Relaxed point defects in NbBO4 (I41/amd)

Each is one defect in a periodic cell, named by the atoms that it adds and removes. Nearby atoms may have rearranged, and its site needn't be the most stable one. Unless it was free, the lattice is the bulk crystal's, which may come from another functional.

O in place of one B atom (B15Nb16O65, charge +1), loosely relaxed in r2SCAN:
96
Lattice="6.2382 -6.2382 5.4742 6.2382 6.2382 5.4742 -6.2382 -6.2382 5.4742" pbc="T T T"
O 1.1 -1.597 2.461
O -1.117 -1.522 2.475
B 0.006 -1.567 3.429
Nb 3.072 1.563 3.444
O 3.122 -2.679 3.824
O 3.098 -0.456 3.85
O -0.019 -2.683 4.365
O 0.052 -0.468 4.387
Nb 0.001 -4.68 4.786
B 3.107 -1.572 4.78
O -4.25 -4.71 5.208
O -2.018 -4.686 5.217
O 4.233 -4.693 5.182
O 2.001 -4.647 5.191
O 4.246 1.553 5.223
O 2.04 1.568 5.302
O 2.006 -1.592 5.749
O 4.225 -1.571 5.719
B 3.097 -4.679 6.132
Nb 6.222 -1.528 6.118
B -3.133 -4.68 6.174
Nb -0.009 -1.566 6.166
B 3.166 1.556 6.199
Nb 6.224 4.582 6.166
O 6.378 -3.475 6.438
O -0.007 -5.793 6.559
O -0.022 -3.568 6.578
O 6.227 0.454 6.582
O 6.208 2.661 6.578
O 6.288 -5.742 6.732
O -3.148 -5.793 7.109
O 3.045 -5.797 7.084
O -3.128 -3.558 7.096
O 3.153 -3.59 7.119
O 3.164 0.437 7.126
O 3.178 2.673 7.128
O 5.302 -4.944 7.207
Nb -3.122 -7.787 7.524
Nb 3.091 -7.808 7.52
B -0.054 -4.683 7.506
Nb 3.112 -1.563 7.521
B 6.237 1.537 7.535
O -1.12 -7.77 7.919
O 1.104 -7.781 7.915
O 5.125 -1.605 7.919
O 7.351 -1.552 7.934
O 1.11 -1.554 7.965
O -1.114 -1.518 7.959
O 5.073 -5.055 8.499
O -1.134 -4.691 8.459
O 1.071 -4.672 8.463
O 5.132 1.548 8.484
O 7.354 1.564 8.458
O 7.42 -4.631 8.61
B -0.006 -7.769 8.849
Nb 2.987 -4.677 8.909
B 6.238 -1.583 8.868
B -0.008 -1.537 8.908
Nb 3.138 1.552 8.913
Nb 9.358 1.561 8.864
O 3.107 -8.913 9.321
O 3.085 -6.689 9.304
O 3.11 -2.68 9.313
O 9.389 -2.661 9.321
O 3.116 -0.455 9.313
O 9.339 -0.434 9.307
O -0.01 -8.89 9.769
O 0.004 -6.668 9.81
O -0.02 -2.68 9.83
O 6.186 -2.701 9.809
O 6.231 -0.462 9.82
O 0.005 -0.438 9.906
Nb 0.016 -10.863 10.199
Nb -0.047 -4.692 10.247
B 3.114 -7.799 10.264
Nb 6.35 -4.687 10.269
B 3.105 -1.56 10.261
B 9.353 -1.549 10.252
O 4.239 -4.687 10.612
O 1.978 -4.668 10.699
O 1.999 -7.786 11.197
O 4.231 -7.788 11.203
O 1.983 -1.555 11.208
O 4.214 -1.554 11.2
O 8.237 -1.59 11.191
O 10.466 -1.519 11.219
B 3.147 -4.677 11.605
Nb 6.219 -1.563 11.597
O 6.263 -5.793 12.049
O 6.246 -3.559 12.04
O 3.14 -5.788 12.554
O 3.145 -3.563 12.552
Nb 3.109 -7.805 12.996
B 6.246 -4.677 12.975
O 5.139 -4.678 13.922
O 7.366 -4.672 13.926

O in place of one B atom (B15Nb16O65, charge -1), loosely relaxed in r2SCAN:
96
Lattice="6.2382 -6.2382 5.4742 6.2382 6.2382 5.4742 -6.2382 -6.2382 5.4742" pbc="T T T"
O -1.104 -1.702 2.463
O 1.119 -1.606 2.472
B 0 -1.603 3.409
Nb 3.063 1.571 3.46
O 3.137 -2.673 3.832
O 3.114 -0.451 3.843
O -0.03 -0.458 4.327
O 0.019 -2.682 4.385
Nb -0.005 -4.68 4.784
B 3.117 -1.557 4.78
O -4.243 -4.688 5.223
O -2.016 -4.671 5.217
O 4.207 -4.725 5.215
O 1.989 -4.634 5.178
O 4.24 1.565 5.234
O 2.023 1.562 5.305
O 2.001 -1.552 5.731
O 4.219 -1.544 5.72
Nb 6.241 -1.615 6.104
Nb 6.245 4.602 6.145
B -3.132 -4.673 6.178
B 3.068 -4.677 6.151
Nb 0 -1.549 6.163
B 3.145 1.562 6.198
O 6.222 -3.461 6.445
O 0.003 -5.785 6.561
O -0.016 -3.559 6.582
O 6.227 0.439 6.577
O 6.244 2.647 6.563
O 6.376 -5.799 6.65
O -3.13 -5.792 7.104
O 2.91 -5.783 7.103
O -3.12 -3.55 7.102
O 3.104 -3.565 7.096
O 3.149 0.449 7.132
O 3.149 2.682 7.128
O 5.161 -5.581 7.344
Nb -3.118 -7.779 7.524
Nb 3.113 -7.794 7.52
B -0.034 -4.674 7.523
Nb 3.133 -1.556 7.516
B 6.239 1.528 7.517
O -1.115 -7.758 7.908
O 1.116 -7.78 7.911
O 5.117 -1.554 7.937
O 7.359 -1.57 7.938
O -1.11 -1.518 7.953
O 1.115 -1.541 7.954
O 5.095 -4.644 8.439
O -1.125 -4.693 8.462
O 1.08 -4.653 8.48
O 5.128 1.56 8.478
O 7.353 1.555 8.456
O 7.454 -4.646 8.593
B -0.001 -7.771 8.842
Nb 3.038 -4.666 8.902
B 6.236 -1.574 8.864
B 0.001 -1.526 8.906
Nb 3.112 1.563 8.911
Nb 9.367 1.564 8.877
O 3.1 -8.904 9.32
O 3.156 -6.681 9.296
O 3.11 -2.664 9.311
O 9.407 -2.651 9.328
O 3.115 -0.443 9.319
O 9.332 -0.433 9.306
O -0.008 -8.892 9.735
O 0.01 -6.675 9.804
O -0.013 -2.671 9.83
O 6.206 -2.683 9.817
O 6.25 -0.456 9.824
O 0.013 -0.434 9.886
Nb 6.315 -4.694 10.216
Nb -0.006 -10.84 10.29
B 3.13 -7.789 10.26
Nb -0.035 -4.709 10.254
B 3.117 -1.552 10.258
B 9.361 -1.541 10.255
O 4.241 -4.66 10.636
O 2 -4.673 10.688
O 2.021 -7.761 11.191
O 4.241 -7.801 11.206
O 2.003 -1.559 11.208
O 8.246 -1.59 11.192
O 4.228 -1.549 11.196
O 10.47 -1.491 11.223
B 3.147 -4.668 11.611
Nb 6.235 -1.567 11.603
O 6.246 -5.788 12.037
O 6.234 -3.561 12.04
O 3.149 -5.782 12.559
O 3.14 -3.557 12.562
Nb 3.11 -7.801 12.995
B 6.241 -4.674 12.991
O 5.129 -4.679 13.944
O 7.358 -4.672 13.943

O in place of one B atom (B15Nb16O65, charge -3), loosely relaxed in r2SCAN:
96
Lattice="6.2382 -6.2382 5.4742 6.2382 6.2382 5.4742 -6.2382 -6.2382 5.4742" pbc="T T T"
O -1.118 -1.579 2.481
O 1.118 -1.577 2.481
B 0 -1.573 3.412
Nb 3.047 1.545 3.472
O 3.111 -0.473 3.848
O 3.132 -2.691 3.874
O 0 -2.689 4.366
O -0.002 -0.479 4.375
Nb 0.001 -4.688 4.797
B 3.112 -1.559 4.8
O -4.161 -4.827 5.189
O 4.162 -4.828 5.191
O -1.977 -4.691 5.224
O 1.976 -4.693 5.224
O 4.234 1.548 5.236
O 2.01 1.555 5.3
O 1.993 -1.572 5.739
O 4.197 -1.477 5.744
Nb 6.238 -1.581 6.14
Nb 6.238 4.733 6.122
B -3.092 -4.726 6.173
B 3.092 -4.727 6.173
Nb 0.002 -1.563 6.164
B 3.131 1.552 6.19
O 6.238 -5.886 6.507
O 5.529 -3.488 6.54
O 6.949 -3.489 6.549
O -0.001 -5.807 6.592
O 0 -3.574 6.585
O 6.238 0.445 6.573
O 6.24 2.664 6.586
O -3.075 -5.824 7.118
O 3.078 -5.823 7.12
O -3.106 -3.581 7.089
O 3.105 -3.581 7.089
O 3.117 0.438 7.139
O 3.143 2.67 7.133
Nb -3.129 -7.807 7.543
Nb 3.13 -7.806 7.54
Nb 3.127 -1.585 7.527
B 6.238 1.555 7.514
B 0 -4.69 7.557
O -1.117 -1.583 7.943
O 1.118 -1.582 7.944
O -1.114 -7.811 7.953
O 1.115 -7.808 7.954
O 5.123 -1.505 7.963
O 7.354 -1.501 7.962
O -1.11 -4.685 8.481
O 1.109 -4.685 8.481
O 5.127 1.545 8.48
O 7.349 1.543 8.479
O 5.025 -4.743 8.597
O 7.453 -4.748 8.595
B 0.001 -7.811 8.901
Nb 3.191 -4.693 8.944
B 0 -1.568 8.884
B 6.239 -1.542 8.896
Nb 3.112 1.536 8.908
Nb 9.365 1.535 8.911
O 3.108 -8.929 9.348
O 3.131 -6.712 9.325
O 3.124 -2.681 9.325
O 9.352 -2.681 9.325
O 3.146 -0.476 9.314
O 9.333 -0.477 9.312
O 0.003 -8.912 9.831
O -0.001 -6.697 9.843
O 0.001 -2.671 9.836
O 6.24 -2.67 9.824
O 0 -0.448 9.783
O 6.236 -0.451 9.864
Nb 6.241 -4.697 10.2
B 3.127 -7.798 10.276
Nb -0.001 -4.675 10.259
B 3.129 -1.578 10.268
B 9.349 -1.577 10.267
Nb 0 -10.933 10.408
O 2.006 -4.692 10.71
O 4.23 -4.682 10.774
O 4.246 -7.813 11.215
O 2.041 -7.717 11.221
O 2.021 -1.576 11.209
O 4.238 -1.582 11.219
O 8.24 -1.58 11.218
O 10.457 -1.577 11.208
Nb 6.24 -1.585 11.643
B 3.108 -4.686 11.664
O 6.238 -5.804 12.069
O 6.24 -3.57 12.059
O 3.122 -5.801 12.612
O 3.095 -3.569 12.607
Nb 3.111 -7.824 13.004
B 6.239 -4.681 13.027
O 5.124 -4.671 13.975
O 7.353 -4.673 13.975

O in place of one B atom (B15Nb16O65, charge -2, atomic moments summing to 0.9 μB), loosely relaxed in r2SCAN:
96
Lattice="6.2382 -6.2382 5.4742 6.2382 6.2382 5.4742 -6.2382 -6.2382 5.4742" pbc="T T T"
O -1.116 -1.575 2.473
O 1.117 -1.575 2.473
B 0 -1.568 3.406
Nb 3.059 1.549 3.467
O 3.117 -0.469 3.848
O 3.129 -2.687 3.87
O 0 -2.685 4.36
O 0 -0.47 4.361
Nb 0.001 -4.688 4.807
B 3.117 -1.558 4.8
O -4.19 -4.773 5.19
O 4.191 -4.772 5.19
O -1.99 -4.693 5.224
O 1.99 -4.694 5.224
O 4.236 1.546 5.235
O 2.011 1.552 5.289
O 2 -1.568 5.737
O 4.208 -1.495 5.752
Nb 0.001 -1.567 6.147
Nb 6.239 4.716 6.122
B -3.103 -4.714 6.173
B 3.104 -4.714 6.173
Nb 6.238 -1.539 6.171
B 3.13 1.552 6.187
O 6.239 -5.88 6.465
O 0 -5.811 6.601
O 0.001 -3.58 6.579
O 5.563 -3.494 6.64
O 6.914 -3.493 6.639
O 6.239 0.451 6.576
O 6.239 2.664 6.585
O -3.092 -5.816 7.114
O 3.092 -5.816 7.114
O -3.118 -3.575 7.092
O 3.118 -3.575 7.091
O 3.121 0.44 7.137
O 3.139 2.669 7.132
Nb -3.129 -7.799 7.539
Nb 3.129 -7.799 7.538
Nb 3.121 -1.579 7.532
B 6.239 1.564 7.522
B 0.001 -4.692 7.552
O -1.116 -1.603 7.929
O 1.117 -1.603 7.929
O -1.111 -7.844 7.972
O 1.112 -7.843 7.972
O 5.123 -1.484 7.978
O 7.354 -1.484 7.978
O -1.11 -4.687 8.479
O 1.111 -4.687 8.479
O 5.13 1.549 8.482
O 7.347 1.548 8.483
O 5.03 -4.711 8.58
O 7.447 -4.711 8.58
B 0 -7.846 8.922
Nb 3.18 -4.689 8.94
B 0 -1.607 8.859
B 6.238 -1.527 8.915
Nb 3.126 1.546 8.907
Nb 9.351 1.546 8.908
O 3.11 -8.925 9.344
O 3.123 -6.708 9.323
O 3.123 -2.673 9.325
O 9.354 -2.673 9.325
O 3.126 -0.463 9.321
O 9.352 -0.463 9.32
O 0 -2.687 9.832
O 6.238 -2.658 9.834
O -0.001 -0.479 9.751
O 0 -8.951 9.891
O 0 -6.717 9.851
O 6.238 -0.442 9.88
Nb 6.239 -4.687 10.19
Nb 0 -11.028 10.314
B 3.122 -7.796 10.274
Nb 0 -4.679 10.252
B 3.126 -1.571 10.271
B 9.352 -1.571 10.271
O 2.003 -4.693 10.708
O 4.228 -4.685 10.763
O 4.24 -7.807 11.211
O 2.031 -7.733 11.226
O 2.016 -1.575 11.207
O 4.237 -1.575 11.224
O 8.24 -1.574 11.224
O 10.461 -1.575 11.207
B 3.108 -4.686 11.661
Nb 6.239 -1.586 11.654
O 6.239 -5.814 12.05
O 6.239 -3.581 12.05
O 3.118 -5.799 12.611
O 3.099 -3.57 12.606
Nb 3.117 -7.817 13.007
B 6.239 -4.696 12.999
O 5.127 -4.697 13.958
O 7.35 -4.698 13.958

Nb in place of one O atom (B16Nb17O63, charge +1), loosely relaxed in r2SCAN:
96
Lattice="6.2382 -6.2382 5.4742 6.2382 6.2382 5.4742 -6.2382 -6.2382 5.4742" pbc="T T T"
O -1.053 -1.556 2.427
O 1.178 -1.532 2.476
B 0.071 -1.549 3.407
Nb 3.153 1.56 3.438
O 3.173 -2.689 3.838
O 3.148 -0.451 3.853
O 0 -2.654 4.336
O -0.003 -0.412 4.332
Nb -0.046 -4.675 4.762
B 3.135 -1.565 4.788
O 1.942 -4.533 5.119
O -4.234 -4.739 5.226
O -2.015 -4.673 5.215
O 4.241 1.544 5.217
O 2.018 1.557 5.237
O 4.201 -4.743 5.334
O 2.004 -1.556 5.714
O 4.234 -1.585 5.749
Nb 0.004 -1.559 6.142
Nb 6.39 4.555 6.074
B -3.118 -4.686 6.172
B 2.856 -4.572 6.153
Nb 6.245 -1.543 6.151
B 3.134 1.544 6.168
O 0.012 -5.778 6.561
O -0.024 -3.555 6.565
O 6.385 -3.554 6.556
O 6.236 0.42 6.576
O 6.214 2.617 6.565
Nb 4.808 -5.949 6.896
O 2.714 -5.748 7.041
O -3.111 -5.79 7.116
O -3.123 -3.565 7.109
O 3.023 -3.541 7.105
O 3.136 0.429 7.1
O 3.149 2.641 7.118
Nb -3.079 -7.79 7.532
B -0.016 -4.666 7.514
Nb 3.119 -1.539 7.523
B 6.226 1.523 7.519
Nb 3.045 -7.86 7.567
B 6.385 -4.441 7.61
O -1.118 -7.787 7.95
O 5.143 -1.594 7.941
O -1.109 -1.524 7.937
O 1.116 -1.548 7.929
O 1.072 -7.832 7.959
O 7.366 -1.573 7.956
O 5.144 -4.502 8.4
O 7.341 1.553 8.441
O -1.127 -4.701 8.455
O 1.067 -4.635 8.492
O 7.403 -4.645 8.52
O 5.116 1.529 8.465
B -0.022 -7.815 8.906
Nb 3.067 -4.674 8.888
B 0.006 -1.561 8.87
B 6.251 -1.566 8.895
Nb 3.107 1.545 8.894
Nb 9.347 1.567 8.851
O 3.102 -8.946 9.347
O 3.108 -6.713 9.31
O 3.136 -2.659 9.305
O 9.419 -2.659 9.33
O 3.172 -0.444 9.308
O 9.318 -0.423 9.332
O -0.002 -6.689 9.835
O -0.009 -2.707 9.777
O 6.258 -0.449 9.836
O -0.028 -8.911 9.858
O 6.241 -2.683 9.852
O 0.035 -0.468 9.852
Nb -0.015 -4.702 10.247
B 3.185 -1.559 10.242
Nb 0.042 -10.933 10.253
B 3.118 -7.808 10.272
Nb 6.263 -4.664 10.319
B 9.336 -1.55 10.261
O 2.004 -4.692 10.68
O 4.238 -4.703 10.654
O 2.013 -7.794 11.218
O 4.237 -7.798 11.206
O 4.277 -1.563 11.203
O 8.234 -1.636 11.2
O 2.081 -1.536 11.189
O 10.474 -1.48 11.238
B 3.13 -4.691 11.608
Nb 6.249 -1.55 11.637
O 6.228 -5.793 12.052
O 6.22 -3.574 12.074
O 3.122 -5.792 12.568
O 3.131 -3.571 12.555
Nb 3.128 -7.804 13.002
B 6.232 -4.693 13.018
O 7.365 -4.723 13.926
O 5.118 -4.698 13.971

Nb in place of one O atom (B16Nb17O63, charge +3), loosely relaxed in r2SCAN:
96
Lattice="6.2382 -6.2382 5.4742 6.2382 6.2382 5.4742 -6.2382 -6.2382 5.4742" pbc="T T T"
O -1.072 -1.478 2.388
O 1.18 -1.523 2.508
B 0.029 -1.522 3.418
Nb 3.144 1.558 3.423
O 3.141 -2.669 3.831
O 3.156 -0.437 3.865
O -0.038 -2.65 4.335
O -0.013 -0.418 4.366
Nb -0.037 -4.671 4.773
B 3.121 -1.557 4.802
O 1.946 -4.551 5.145
O -4.214 -4.75 5.231
O -2.001 -4.662 5.229
O 2.006 1.542 5.227
O 4.227 1.59 5.213
O 4.186 -4.503 5.314
O 1.991 -1.543 5.736
O 4.222 -1.601 5.756
B -3.095 -4.675 6.181
B 2.883 -4.484 6.157
Nb -0.002 -1.56 6.169
Nb 6.238 -1.519 6.166
B 3.119 1.539 6.16
Nb 6.495 4.454 6.153
Nb 4.813 -6.105 6.335
O 0.01 -5.781 6.567
O 0.011 -3.547 6.592
O 6.397 -3.529 6.571
O 6.211 0.411 6.58
O 6.209 2.578 6.598
O 2.905 -5.748 7.039
O -3.09 -5.785 7.125
O -3.136 -3.558 7.106
O 3.158 0.432 7.094
O 3.105 2.633 7.136
O 2.932 -3.512 7.155
Nb -3.058 -7.779 7.549
B -0.016 -4.675 7.512
Nb 3.114 -1.522 7.538
B 6.228 1.488 7.545
Nb 3.037 -7.912 7.577
B 6.336 -4.424 7.595
O 5.132 -1.605 7.937
O -1.102 -7.78 7.954
O 1.099 -7.79 7.965
O -1.127 -1.544 7.985
O 7.362 -1.529 7.955
O 1.096 -1.434 8.011
O 5.09 -4.864 8.102
O -1.119 -4.66 8.469
O 1.091 -4.711 8.496
O 7.344 -4.692 8.481
O 5.118 1.519 8.478
O 7.348 1.522 8.457
B -0.011 -7.768 8.901
Nb 3.031 -4.662 8.913
B -0.033 -1.561 8.914
B 6.239 -1.568 8.893
Nb 3.139 1.521 8.907
Nb 9.345 1.588 8.854
O 3.113 -8.935 9.349
O 3.149 -6.692 9.28
O 3.159 -2.679 9.324
O 9.305 -2.675 9.295
O 3.208 -0.452 9.325
O 9.387 -0.417 9.4
O 0.002 -8.854 9.85
O -0.02 -6.658 9.837
O 0.071 -2.698 9.801
O 6.214 -2.727 9.804
O 6.245 -0.465 9.848
O -0.135 -0.425 10.055
Nb 0.119 -10.812 10.23
B 9.286 -1.617 10.246
B 3.134 -7.783 10.275
Nb -0.032 -4.706 10.263
Nb 6.26 -4.694 10.316
B 3.222 -1.564 10.257
O 4.244 -4.68 10.62
O 2.004 -4.689 10.692
O 4.238 -7.789 11.221
O 2.017 -7.749 11.207
O 10.441 -1.719 11.223
O 4.297 -1.577 11.214
O 8.218 -1.628 11.211
O 2.117 -1.508 11.199
B 3.142 -4.678 11.614
Nb 6.242 -1.56 11.625
O 6.196 -5.791 12.058
O 6.248 -3.575 12.07
O 3.162 -5.775 12.578
O 3.136 -3.559 12.557
Nb 3.115 -7.784 13
B 6.236 -4.695 13.017
O 7.391 -4.756 13.917
O 5.142 -4.666 13.987

Nb in place of one O atom (B16Nb17O63, charge +5), loosely relaxed in r2SCAN:
96
Lattice="6.2382 -6.2382 5.4742 6.2382 6.2382 5.4742 -6.2382 -6.2382 5.4742" pbc="T T T"
O -1.112 -1.468 2.439
O 1.128 -1.486 2.466
B 0.029 -1.527 3.423
Nb 3.18 1.559 3.426
O 3.153 -2.678 3.82
O 3.126 -0.441 3.841
O -0.03 -2.66 4.313
O 0.018 -0.414 4.352
Nb -0.034 -4.69 4.774
B 3.123 -1.563 4.779
O -2.005 -4.7 5.22
O -4.227 -4.637 5.193
O 1.956 -4.572 5.152
O 4.246 1.531 5.214
O 2.016 1.561 5.224
O 4.207 -4.666 5.283
O 2.006 -1.566 5.723
O 4.24 -1.587 5.734
B 2.919 -4.528 6.138
Nb -0.002 -1.571 6.104
B -3.115 -4.664 6.167
Nb 6.241 -1.512 6.151
B 3.126 1.53 6.154
Nb 6.396 4.408 6.171
O 0.036 -5.79 6.55
O -0.014 -3.559 6.564
O 6.269 -3.639 6.563
O 6.253 0.38 6.582
O 6.164 2.544 6.597
Nb 4.981 -5.928 6.659
O 2.989 -5.778 7.042
O -3.172 -5.778 7.106
O -3.098 -3.557 7.109
O 3.023 -3.546 7.132
O 3.126 0.427 7.096
O 3.171 2.645 7.11
Nb -3.074 -7.782 7.523
B -0.012 -4.689 7.488
Nb 3.134 -1.532 7.515
B 6.224 1.46 7.546
Nb 3.009 -7.917 7.562
B 6.354 -4.129 7.807
O 1.085 -7.789 7.943
O -1.115 -7.73 7.925
O 5.132 -1.592 7.93
O 7.345 -1.635 7.941
O -1.108 -1.568 7.956
O 1.111 -1.59 7.957
O 5.162 -4.733 8.341
O -1.108 -4.691 8.45
O 1.095 -4.682 8.472
O 7.385 -4.567 8.508
O 5.119 1.467 8.477
O 7.34 1.535 8.454
B -0.003 -1.942 8.66
Nb 9.32 1.562 8.84
B -0.03 -7.719 8.861
B 6.235 -1.571 8.896
Nb 3.161 1.52 8.901
Nb 3.006 -4.645 8.952
O 3.12 -8.933 9.326
O 3.108 -6.688 9.281
O 3.178 -2.681 9.308
O 9.412 -2.665 9.329
O 3.106 -0.459 9.316
O 9.321 -0.43 9.323
O -0.038 -8.821 9.805
O 0.004 -6.647 9.825
O 0.003 -2.697 9.792
O 6.178 -2.721 9.817
O 6.273 -0.469 9.83
Nb 0.117 -10.724 10.083
B 9.317 -1.555 10.244
B 3.123 -7.792 10.262
Nb -0.029 -4.742 10.253
B 3.167 -1.571 10.254
Nb 6.26 -4.694 10.358
O 4.223 -4.704 10.649
O 0.005 -0.137 10.599
O 1.979 -4.653 10.703
O 1.995 -7.808 11.198
O 4.229 -7.776 11.205
O 2.067 -1.63 11.202
O 8.233 -1.637 11.202
O 4.263 -1.531 11.199
O 10.476 -1.466 11.247
B 3.131 -4.683 11.627
Nb 6.226 -1.556 11.605
O 6.235 -5.821 12.058
O 6.21 -3.578 12.071
O 3.112 -5.797 12.565
O 3.151 -3.571 12.571
Nb 3.103 -7.802 12.992
B 6.226 -4.714 12.979
O 7.386 -4.706 13.881
O 5.142 -4.735 13.953

Nb in place of one O atom (B16Nb17O63, charge +7), loosely relaxed in r2SCAN:
96
Lattice="6.2382 -6.2382 5.4742 6.2382 6.2382 5.4742 -6.2382 -6.2382 5.4742" pbc="T T T"
O -1.043 -1.251 2.377
O 1.146 -1.637 2.469
B 0.071 -1.508 3.439
Nb 3.161 1.563 3.417
O 3.207 -2.687 3.819
O 3.101 -0.447 3.832
O -0.115 -2.649 4.287
O 0.097 -0.408 4.346
Nb -0.043 -4.691 4.773
B 3.132 -1.571 4.774
O 1.935 -4.527 5.136
O -1.999 -4.736 5.224
O -4.209 -4.6 5.159
O 4.252 1.499 5.202
O 2.021 1.589 5.228
O 4.192 -4.677 5.26
O -6.169 -6.217 5.53
O 2.011 -1.604 5.714
O 4.252 -1.567 5.73
B 2.863 -4.478 6.122
Nb -0.004 -1.581 6.09
B 3.134 1.52 6.143
B -3.111 -4.671 6.166
Nb 6.242 -1.526 6.171
Nb 6.445 4.323 6.185
O 0.059 -5.797 6.547
O 6.197 -3.723 6.544
O -0.037 -3.562 6.555
O 6.286 0.379 6.567
O 6.102 2.551 6.63
Nb 4.864 -5.801 6.716
O 2.937 -5.776 7.041
O -3.223 -5.79 7.094
O -3.082 -3.564 7.103
O 3.042 -3.55 7.135
O 3.109 0.424 7.088
O 3.237 2.639 7.099
Nb -3.053 -7.778 7.532
B -0.022 -4.69 7.476
Nb 3.133 -1.534 7.501
Nb 2.981 -7.953 7.556
B 6.231 1.42 7.555
B 6.357 -4.118 7.816
O 1.085 -7.83 7.936
O -1.106 -7.718 7.923
O 7.339 -1.688 7.934
O -1.106 -1.558 7.946
O 5.132 -1.586 7.93
O 1.113 -1.617 7.956
O -1.118 -4.717 8.439
O 5.144 -4.703 8.383
O 7.337 1.551 8.446
O 1.08 -4.652 8.474
O 7.381 -4.544 8.517
O 5.126 1.403 8.472
B -0.009 -1.948 8.645
Nb 9.308 1.561 8.829
B -0.029 -7.722 8.853
B 6.235 -1.581 8.897
Nb 3.202 1.504 8.897
Nb 2.985 -4.632 8.988
O 3.185 -8.934 9.314
O 3.088 -6.693 9.267
O 3.199 -2.679 9.306
O 9.449 -2.666 9.332
O 3.08 -0.458 9.311
O 9.294 -0.428 9.315
O -0.06 -8.835 9.815
O 0.033 -6.662 9.816
O -0.032 -2.662 9.813
O 6.161 -2.72 9.828
O 6.297 -0.472 9.825
Nb 0.173 -10.691 10.014
Nb -0.052 -4.767 10.224
B 3.179 -1.569 10.237
B 9.323 -1.547 10.234
B 3.131 -7.788 10.259
Nb 6.263 -4.691 10.36
O 4.208 -4.732 10.657
O 1.953 -4.607 10.724
O 1.991 -7.846 11.187
O 4.229 -7.741 11.204
O 2.041 -1.659 11.171
O 8.242 -1.661 11.2
O 4.25 -1.51 11.2
O 10.489 -1.394 11.262
B 3.128 -4.685 11.636
Nb 6.222 -1.555 11.586
O 6.265 -5.832 12.044
O 6.168 -3.587 12.075
O 3.077 -5.798 12.566
O 3.18 -3.572 12.574
Nb 3.106 -7.809 12.988
B 6.222 -4.735 12.954
O 7.412 -4.67 13.841
O 5.172 -4.822 13.965

Nb in place of one O atom (B16Nb17O63, charge +2, atomic moments summing to 0.9 μB), loosely relaxed in r2SCAN:
96
Lattice="6.2382 -6.2382 5.4742 6.2382 6.2382 5.4742 -6.2382 -6.2382 5.4742" pbc="T T T"
O -1.056 -1.504 2.417
O 1.188 -1.554 2.509
B 0.045 -1.543 3.42
Nb 3.142 1.559 3.424
O 3.144 -2.673 3.836
O 3.152 -0.441 3.862
O -0.022 -2.66 4.349
O -0.001 -0.426 4.36
Nb -0.033 -4.676 4.777
B 3.122 -1.56 4.798
O -4.212 -4.732 5.226
O -2 -4.661 5.227
O 1.947 -4.57 5.151
O 2.003 1.544 5.223
O 4.224 1.577 5.21
O 4.183 -4.547 5.285
O 1.993 -1.545 5.737
O 4.222 -1.594 5.754
B 2.914 -4.516 6.145
Nb 6.457 4.445 6.144
B -3.098 -4.674 6.177
Nb -0.001 -1.558 6.167
Nb 6.233 -1.521 6.156
B 3.115 1.54 6.159
Nb 4.903 -6.082 6.458
O 0.007 -5.781 6.569
O 0.008 -3.549 6.597
O 6.391 -3.518 6.572
O 6.216 0.402 6.582
O 6.192 2.558 6.594
O 2.911 -5.753 7.045
O -3.093 -5.783 7.122
O -3.131 -3.557 7.105
O 2.96 -3.521 7.139
O 3.151 0.432 7.094
O 3.106 2.634 7.13
Nb -3.069 -7.781 7.542
B -0.014 -4.675 7.515
Nb 3.11 -1.528 7.535
B 6.223 1.482 7.545
Nb 3.049 -7.893 7.561
B 6.356 -4.446 7.576
O 5.128 -1.602 7.938
O -1.104 -7.779 7.95
O 1.096 -7.792 7.959
O -1.128 -1.531 7.978
O 7.355 -1.539 7.951
O 1.093 -1.436 8.005
O 5.095 -4.758 8.202
O -1.119 -4.668 8.468
O 1.094 -4.705 8.492
O 7.363 -4.689 8.481
O 5.116 1.511 8.482
O 7.342 1.524 8.459
B -0.012 -7.771 8.898
Nb 3.042 -4.656 8.909
B 6.236 -1.57 8.892
B -0.038 -1.54 8.923
Nb 3.129 1.531 8.906
Nb 9.346 1.578 8.86
O 3.117 -8.928 9.343
O 3.152 -6.688 9.283
O 3.142 -2.672 9.32
O 9.32 -2.674 9.299
O 3.199 -0.449 9.32
O 9.36 -0.427 9.364
O -0.005 -8.853 9.849
O -0.015 -6.656 9.832
O 0.055 -2.702 9.787
O 6.22 -2.719 9.809
O 6.242 -0.464 9.844
O -0.136 -0.428 10.038
Nb 0.1 -10.817 10.242
B 3.134 -7.783 10.271
Nb -0.031 -4.706 10.262
Nb 6.252 -4.695 10.296
B 3.204 -1.557 10.259
B 9.3 -1.599 10.251
O 4.238 -4.676 10.63
O 2.001 -4.684 10.69
O 2.016 -7.752 11.203
O 4.24 -7.789 11.218
O 10.429 -1.677 11.222
O 4.291 -1.575 11.208
O 8.213 -1.615 11.205
O 2.108 -1.505 11.2
B 3.136 -4.675 11.617
Nb 6.242 -1.563 11.624
O 6.197 -5.789 12.049
O 6.244 -3.576 12.064
O 3.15 -5.778 12.572
O 3.137 -3.559 12.559
Nb 3.111 -7.786 13
B 6.234 -4.694 13.013
O 7.382 -4.756 13.919
O 5.139 -4.67 13.978
